Relaxed structures from a DFT study of the aqueous equilibrium [Ti(OH)4(H2O)2] + C2H5NO2 ⇌ [Ti(C2H4NO2)(OH)3(H2O)] + 2 H2O; ligand, in any protonation state: acetohydroxamate

They can include metastable forms and fragments. Learned potentials proposed many of the starting structures.

A dissolved species (2 C, 7 H, 1 N, 5 O and 1 Ti atoms, singlet), relaxed in B3LYP-D4 in a continuum of water:
16
pbc="F F F"
Ti -0.011 0.849 -1.464
C -0.371 -1.113 2.4
C -0.006 -0.598 1.052
O -0.706 0.264 0.422
N 1.077 -1.012 0.427
O 1.315 -0.478 -0.797
H 0.363 -1.844 2.765
H -0.431 -0.267 3.101
H -1.366 -1.581 2.347
O -0.03 2.604 -0.915
O -1.612 0.34 -2.211
O 1.039 0.969 -2.948
H 1.749 -1.695 0.779
H -0.482 2.876 -0.1
H -2.394 0.162 -1.665
H 1.865 0.525 -3.192

A dissolved species (2 C, 9 H, 1 N, 6 O and 1 Ti atoms, singlet), relaxed in B3LYP-D4 in a continuum of water:
19
pbc="F F F"
Ti -1.164 -0.687 0.764
C 2.702 0.612 -0.787
C 1.325 0.11 -0.516
O 0.813 0.091 0.651
N 0.566 -0.341 -1.496
O -0.672 -0.783 -1.171
H 3.419 0.026 -0.191
H 2.96 0.538 -1.851
H 2.77 1.661 -0.462
O -1.151 -0.028 2.497
O -0.697 -2.433 1.165
O -1.663 1.505 0.195
O -2.962 -0.957 0.402
H 0.838 -0.384 -2.478
H -0.413 0.477 2.87
H -0.503 -3.035 0.43
H -1.532 1.709 -0.745
H -1.127 2.158 0.674
H -3.511 -0.24 0.049

A dissolved species (2 C, 11 H, 1 N, 7 O and 1 Ti atoms, singlet), relaxed in B3LYP-D4 in a continuum of water:
22
pbc="F F F"
Ti 1.768 -0.236 -0.474
C -3.257 0.262 -0.743
C -1.926 -0.434 -0.665
O -1.702 -1.331 0.187
N -1.002 -0.036 -1.54
O 0.222 -0.618 -1.63
H -4.043 -0.494 -0.892
H -3.449 0.765 0.216
H -3.301 0.999 -1.556
O 0.24 1.11 0.999
O 0.814 -1.762 0.77
O 2.964 0.001 1.349
O 2.204 1.506 -1.06
O 2.911 -1.162 -1.232
H 3.468 -0.78 1.628
H -0.297 0.585 1.612
H 0.942 -1.704 1.729
H 2.506 0.321 2.143
H 0.681 1.773 1.553
H 1.629 2.227 -0.762
H -1.197 0.691 -2.229
H -0.176 -1.685 0.598

A dissolved species (2 C, 7 H, 1 N, 5 O and 1 Ti atoms, singlet), relaxed in B3LYP-D4 in a continuum of water:
16
pbc="F F F"
Ti 1.183 1.076 0.173
C -1.588 -2.239 -0.339
C -0.875 -0.941 -0.19
O 0.39 -0.852 -0.037
N -1.523 0.205 -0.209
O -0.779 1.33 -0.064
H -1.198 -2.761 -1.227
H -2.671 -2.094 -0.442
H -1.379 -2.864 0.542
O 1.782 0.61 1.849
O 2.422 0.69 -1.129
O 1.299 2.891 0.165
H -2.531 0.321 -0.327
H 2.248 1.261 2.398
H 2.595 -0.212 -1.442
H 0.626 3.579 0.279

A dissolved species with 12 outer waters (2 C, 33 H, 1 N, 18 O and 1 Ti atoms, singlet), relaxed in B3LYP-D4 in a continuum of water:
55
pbc="F F F"
Ti -0.886 -0.65 0.687
C 3.45 -0.597 0.072
C 1.963 -0.636 -0.018
O 1.218 -0.651 1.023
N 1.366 -0.653 -1.186
O 0.004 -0.675 -1.183
H 3.801 -1.476 0.634
H 3.916 -0.584 -0.921
H 3.748 0.303 0.633
O -1.117 -0.191 2.442
O -1.047 -2.46 0.84
O -0.492 1.594 0.417
O -2.525 -0.313 -0.137
H 1.823 -0.608 -2.124
H -0.518 0.347 3.013
H -0.844 -3.127 0.137
H -0.429 1.843 -0.529
H 0.331 1.938 0.864
H -2.794 0.554 -0.522
O 2.301 -0.52 -3.803
H 2.564 0.38 -4.049
H 1.492 -0.71 -4.344
O -2.63 3.191 1.134
H -1.816 2.651 0.995
H -2.319 4.108 1.181
O -0.55 -4.333 -1.117
H -0.695 -3.738 -1.892
H 0.387 -4.579 -1.16
O 0.02 -1.202 -5.17
H -0.511 -0.432 -5.426
H -0.486 -1.633 -4.435
O 0.739 1.18 3.961
H 0.584 1.506 4.877
H 1.361 0.417 4.02
O 1.608 2.546 1.783
H 2.43 2.106 1.517
H 1.359 2.121 2.643
O -0.718 1.668 -2.381
H -0.476 0.741 -2.147
H -0.043 1.974 -3.005
O -1.093 -2.377 -2.978
H -0.665 -1.745 -2.347
H -2.054 -2.282 -2.769
O -3.302 2.085 -1.357
H -2.447 2.111 -1.832
H -3.157 2.63 -0.552
O -3.606 -2.028 -1.932
H -4.262 -1.512 -2.425
H -3.25 -1.403 -1.245
O 2.293 -1.043 3.527
H 1.973 -0.957 2.598
H 3.248 -0.889 3.479
O 0.221 2.179 6.482
H 0.987 2.168 7.078
H -0.455 1.662 6.948

A dissolved species with 12 outer waters (2 C, 33 H, 1 N, 18 O and 1 Ti atoms, singlet), relaxed in B3LYP-D4 in a continuum of water:
55
pbc="F F F"
Ti -0.236 -0.447 0.949
C 3.446 0.999 -0.931
C 2.138 0.395 -0.547
O 1.695 0.439 0.653
N 1.394 -0.212 -1.441
O 0.226 -0.753 -1.007
H 4.244 0.537 -0.33
H 3.661 0.858 -1.998
H 3.425 2.074 -0.696
O -0.271 0.368 2.606
O 0.461 -2.081 1.497
O -0.873 1.524 0.208
O -1.978 -1.015 0.68
H 1.627 -0.331 -2.452
H 0.325 1.086 2.923
H 0.43 -2.835 0.858
H -1.423 1.668 -0.595
H -0.327 2.324 0.407
H -2.742 -0.388 0.608
O -4.03 0.803 0.586
H -3.619 1.263 1.355
H -3.683 1.247 -0.215
O -2.713 1.554 -1.805
H -2.486 0.701 -2.255
H -2.829 2.212 -2.507
O -1.804 -0.849 -2.758
H -1.013 -0.772 -2.162
H -2.259 -1.635 -2.391
O 1.501 2.339 3.394
H 2.267 1.709 3.368
H 1.482 2.718 4.285
O 0.754 3.544 1.003
H 1.046 3.207 1.882
H 0.336 4.399 1.185
O 0.127 -4.067 -0.404
H -0.79 -3.816 -0.668
H 0.051 -4.965 -0.049
O -0.522 -1.371 -5.108
H -0.885 -0.796 -5.798
H -1.067 -1.185 -4.3
O 2.218 -2.059 3.572
H 1.681 -2.055 4.378
H 1.561 -2.114 2.829
O -2.368 -3.027 -1.047
H -3.163 -3.537 -0.834
H -2.302 -2.319 -0.349
O 1.931 -0.608 -4.159
H 2.199 0.211 -4.603
H 1.064 -0.854 -4.571
O 3.33 0.404 2.867
H 2.998 -0.446 3.241
H 2.882 0.437 1.992
O -2.737 1.679 2.904
H -2.51 2.621 2.937
H -1.869 1.218 2.813

A dissolved species with 12 outer waters (2 C, 31 H, 1 N, 17 O and 1 Ti atoms, singlet), relaxed in B3LYP-D4 in a continuum of water:
52
pbc="F F F"
Ti -1.67 0.371 -0.689
C -0.773 -0.225 3.572
C -0.856 -0.193 2.085
O -1.831 0.35 1.46
N 0.084 -0.729 1.342
O -0.083 -0.642 -0.006
H 0.134 -0.739 3.915
H -0.779 0.808 3.952
H -1.662 -0.737 3.97
O -1.516 2.203 -0.624
O -3.379 -0.198 -0.795
O -1.072 -0.005 -2.36
H 0.96 -1.174 1.683
H -2.142 2.763 -0.09
H -4.104 -0.199 -0.114
H -0.147 0.138 -2.703
O 1.429 0.428 -3.266
H 1.805 -0.465 -3.46
H 1.93 0.771 -2.487
O 0.95 2.658 0.548
H 0.881 2.243 1.421
H 0.06 2.532 0.137
O 1.394 2.173 -5.394
H 2.28 2.165 -5.786
H 1.449 1.539 -4.639
O 2.535 -1.933 2.003
H 3.065 -1.708 2.782
H 3.04 -1.612 1.207
O -5.398 -0.089 1.014
H -5.529 -0.924 1.488
H -4.998 0.523 1.676
O -3.916 1.664 2.529
H -3.921 1.734 3.495
H -3.095 1.163 2.29
O -3.248 3.723 0.825
H -2.791 4.438 1.293
H -3.537 3.096 1.531
O 1.25 -2.708 -1.24
H 0.703 -1.985 -0.853
H 1.336 -3.378 -0.522
O 3.542 -1.219 -0.391
H 2.839 -1.757 -0.814
H 3.282 -0.288 -0.58
O 2.267 -2.152 -3.707
H 1.949 -2.469 -2.828
H 3.23 -2.259 -3.681
O 2.737 1.36 -1.026
H 3.451 1.991 -1.199
H 2.101 1.833 -0.426
O 1.551 -4.314 1.015
H 1.977 -3.569 1.499
H 2.236 -4.997 0.948

A dissolved species with 12 outer waters (2 C, 31 H, 1 N, 17 O and 1 Ti atoms, singlet), relaxed in B3LYP-D4 in a continuum of water:
52
pbc="F F F"
Ti -0.397 -0.478 -0.397
C 0.215 -1.617 3.768
C 0.263 -1.369 2.3
O -0.695 -0.802 1.667
N 1.302 -1.726 1.582
O 1.229 -1.448 0.25
H 1.132 -2.102 4.126
H 0.076 -0.657 4.288
H -0.654 -2.254 3.995
O -0.435 1.33 -0.137
O -2.09 -1.135 -0.675
O 0.291 -0.64 -2.081
H 2.179 -2.187 1.919
H -0.76 1.677 0.74
H -2.766 -1.137 0.054
H 1.03 -1.199 -2.438
O 2.455 -2.004 -2.981
H 2.729 -1.698 -3.86
H 3.03 -1.515 -2.344
O -3.934 2.778 1.871
H -4.347 2.261 1.139
H -4.527 2.658 2.628
O -1.477 2.721 -2.271
H -0.758 2.508 -2.901
H -1.134 2.321 -1.436
O -4.998 1.237 -0.14
H -5.925 1.346 -0.4
H -4.479 1.128 -0.985
O -1.373 1.929 2.315
H -1.379 0.965 2.454
H -2.32 2.19 2.193
O 3.562 -0.567 -0.919
H 2.737 -0.814 -0.439
H 3.429 0.373 -1.199
O -4.044 -0.968 1.212
H -4.48 -0.181 0.807
H -3.651 -0.639 2.036
O 0.887 1.661 -3.427
H 0.626 0.806 -3
H 1.064 1.444 -4.355
O -3.44 0.748 -2.287
H -2.948 0.03 -1.83
H -2.776 1.474 -2.374
O 5.419 -1.242 0.945
H 4.811 -0.949 0.218
H 6.148 -1.7 0.501
O 3.078 2.007 -1.763
H 2.346 1.947 -2.423
H 3.818 2.412 -2.241
O 3.718 -2.842 2.368
H 3.823 -3.758 2.07
H 4.39 -2.323 1.855
